Relaxed structures from a DFT study of gaseous RuCp(SiH3)(CO); name: carbonyl(cyclopentadienyl)(silyl)ruthenium

They can include metastable forms and fragments. An ion may have rearranged or come apart. Learned potentials proposed many of the starting structures.

The neutral form of RuCp(SiH3)(CO) (6 C, 8 H, 1 O, 1 Ru and 1 Si atoms, singlet), relaxed in ωB97X-D3(BJ):
17
pbc="F F F"
Ru -0.038 -0.174 -0.5
C 0.991 0.285 1.424
C 1.058 1.433 0.58
C -0.284 1.901 0.357
C -1.167 1.02 1.029
C -0.387 0.012 1.69
H 1.841 -0.284 1.793
H 1.968 1.903 0.21
H -0.571 2.771 -0.232
H -2.254 1.091 1.039
H -0.774 -0.788 2.32
Si 0.047 -2.318 -0.899
H -1.39 -0.987 -1.03
H 0.032 -3.008 -2.225
H -0.195 -3.435 0.073
C 0.417 0.164 -2.272
O 0.704 0.414 -3.358

The cation of RuCp(SiH3)(CO) (6 C, 8 H, 1 O, 1 Ru and 1 Si atoms, charge +1, doublet), relaxed in ωB97X-D3(BJ):
17
pbc="F F F"
Ru 0.136 0.644 -0.196
C -0.444 -0.807 -1.861
C -1.4 -0.882 -0.808
C -0.728 -1.312 0.381
C 0.663 -1.451 0.07
C 0.836 -1.124 -1.321
H -0.65 -0.505 -2.889
H -2.468 -0.683 -0.901
H -1.2 -1.534 1.338
H 1.444 -1.792 0.749
H 1.776 -1.164 -1.873
Si -0.407 1.511 1.785
H -0.992 1.914 0.25
H -1.492 0.981 2.638
H 0.264 2.652 2.441
C 1.822 1.538 0.025
O 2.841 2.013 0.171

The anion of RuCp(SiH3)(CO) (6 C, 8 H, 1 O, 1 Ru and 1 Si atoms, charge -1, doublet), relaxed in ωB97X-D3(BJ):
17
pbc="F F F"
Ru 0.122 0.204 -0.66
C 1.816 0.481 0.885
C 2.021 -0.763 0.223
C 0.884 -1.597 0.495
C -0.02 -0.865 1.315
C 0.552 0.434 1.549
H 2.497 1.333 0.867
H 2.894 -1.039 -0.368
H 0.741 -2.617 0.137
H -0.971 -1.224 1.707
H 0.113 1.225 2.156
Si -2.015 1.148 -0.655
H -2.15 2.61 -1.051
H -2.673 1.164 0.713
H -3.11 0.534 -1.498
C -0.226 -0.32 -2.368
O -0.474 -0.707 -3.446

The neutral form of Ru(SiH3)(CO) (1 C, 3 H, 1 O, 1 Ru and 1 Si atoms, doublet), relaxed in ωB97X-D3(BJ):
7
pbc="F F F"
Ru -1.2 0.056 -1.255
Si -0.234 -0.501 0.749
H 0.056 0.635 1.669
H -1.252 -1.362 1.445
H 1.016 -1.309 0.668
C 0.314 0.956 -1.553
O 1.301 1.526 -1.723

The cation of Ru(SiH3)(CO) (1 C, 3 H, 1 O, 1 Ru and 1 Si atoms, charge +1, singlet), relaxed in ωB97X-D3(BJ):
7
pbc="F F F"
Ru -0.796 -0.641 -1.034
Si 0.483 -0.769 0.701
H 1.275 0.32 1.306
H -1.611 -0.041 0.147
H 0.507 -2.001 1.523
C -0.131 1.04 -1.262
O 0.274 2.092 -1.381

The anion of Ru(SiH3)(CO) (1 C, 3 H, 1 O, 1 Ru and 1 Si atoms, charge -1, singlet), relaxed in ωB97X-D3(BJ):
7
pbc="F F F"
Ru -1.192 0.114 -1.272
Si -0.266 -0.486 0.682
H 0.086 0.573 1.703
H -1.227 -1.364 1.482
H 0.987 -1.332 0.691
C 0.296 0.964 -1.559
O 1.317 1.53 -1.727

The cation of RuCp(SiH3) (5 C, 8 H, 1 Ru and 1 Si atoms, charge +1, doublet), relaxed in ωB97X-D3(BJ):
15
pbc="F F F"
Ru -0.743 0.093 0.595
C 0.869 -1.175 -0.108
C 1.19 -0.844 1.241
C 1.382 0.569 1.337
C 1.115 1.144 0.073
C 0.784 0.066 -0.838
H 0.742 -2.177 -0.517
H 1.294 -1.555 2.063
H 1.625 1.116 2.25
H 1.17 2.202 -0.183
H 0.61 0.172 -1.909
Si -2.356 -0.25 -0.903
H -3.792 -0.471 -0.594
H -1.724 1.273 -0.138
H -2.167 -0.163 -2.371

The anion of RuCp(SiH3) (5 C, 8 H, 1 Ru and 1 Si atoms, charge -1, doublet), relaxed in ωB97X-D3(BJ):
15
pbc="F F F"
Ru -0.399 -0.833 -0.392
C -0.3 1.188 0.31
C -1.579 0.738 0.772
C -1.355 -0.358 1.669
C 0.057 -0.548 1.828
C 0.72 0.387 0.968
H -0.115 2.044 -0.34
H -2.549 1.147 0.486
H -2.134 -0.93 2.18
H 0.538 -1.279 2.478
H 1.797 0.541 0.893
Si 0.995 -0.604 -2.288
H 1.918 0.607 -2.245
H 0.391 -0.413 -3.679
H 2.015 -1.687 -2.64
